Relaxed crystal structures

Th2SnO2 (I4/mmm), relaxed in r2SCAN:
{"group": "I4/mmm", "cell": {"a": 4.009, "c": 12.932}, "sites": [["Th", "4e", 0, 0, 0.3512], ["Sn", "2a", 0, 0, 0], ["O", "4d", 0, 0.5, 0.25]]}

Ca3SnO (Pm-3m), relaxed in PBEsol:
{"group": "Pm-3m", "cell": {"a": 4.775}, "sites": [["Ca", "3c", 0, 0.5, 0.5], ["Sn", "1a", 0, 0, 0], ["O", "1b", 0.5, 0.5, 0.5]]}

Ti2SnO (P63/mmc), relaxed in r2SCAN:
{"group": "P6_3/mmc", "cell": {"a": 3.237, "c": 12.891}, "sites": [["Ti", "4f", "1/3", "2/3", 0.0763], ["Sn", "2d", "1/3", "2/3", 0.75], ["O", "2a", 0, 0, 0]]}

Pa2SnO2 (I4/mmm), relaxed in r2SCAN:
{"group": "I4/mmm", "cell": {"a": 3.931, "c": 12.455}, "sites": [["Pa", "4e", 0, 0, 0.353], ["Sn", "2a", 0, 0, 0], ["O", "4d", 0, 0.5, 0.25]]}

Ti6Sn2O (P-3m1), relaxed in r2SCAN:
{"group": "P-3m1", "cell": {"a": 5.91, "c": 4.783}, "sites": [["Ti", "6i", 0.8356, 0.1644, 0.2615], ["Sn", "2d", "1/3", "2/3", 0.2438], ["O", "1a", 0, 0, 0]]}

Ti7SnO (P3m1), relaxed in r2SCAN:
{"group": "P3m1", "cell": {"a": 5.911, "c": 4.728}, "sites": [["Ti", "3d", 0.8331, 0.1669, 0.26], ["Ti", "3d", 0.1648, 0.8352, 0.7363], ["Ti", "1c", "2/3", "1/3", 0.7406], ["Sn", "1b", "1/3", "2/3", 0.2389], ["O", "1a", 0, 0, 0]]}

Ti14Sn2O3 (C2/m), relaxed in r2SCAN:
{"group": "C2/m", "cell": {"a": 9.814, "b": 12.159, "c": 4.836, "beta": 91.1}, "sites": [["Ti", "8j", 0.3476, 0.2472, 0.285], ["Ti", "8j", 0.0969, 0.1278, 0.2358], ["Ti", "8j", 0.1091, 0.3708, 0.2338], ["Ti", "4i", 0.847, 0, 0.282], ["Sn", "4i", 0.3458, 0, 0.2611], ["O", "2a", 0, 0, 0], ["O", "4g", 0, 0.2525, 0]]}

Ti6SnO (P63/m), relaxed in r2SCAN:
{"group": "P6_3/m", "cell": {"a": 7.84, "c": 4.786}, "sites": [["Ti", "6h", 0.1606, 0.2487, 0.25], ["Ti", "6h", 0.5047, 0.0974, 0.25], ["Sn", "2c", "1/3", "2/3", 0.25], ["O", "2b", 0, 0, 0]]}
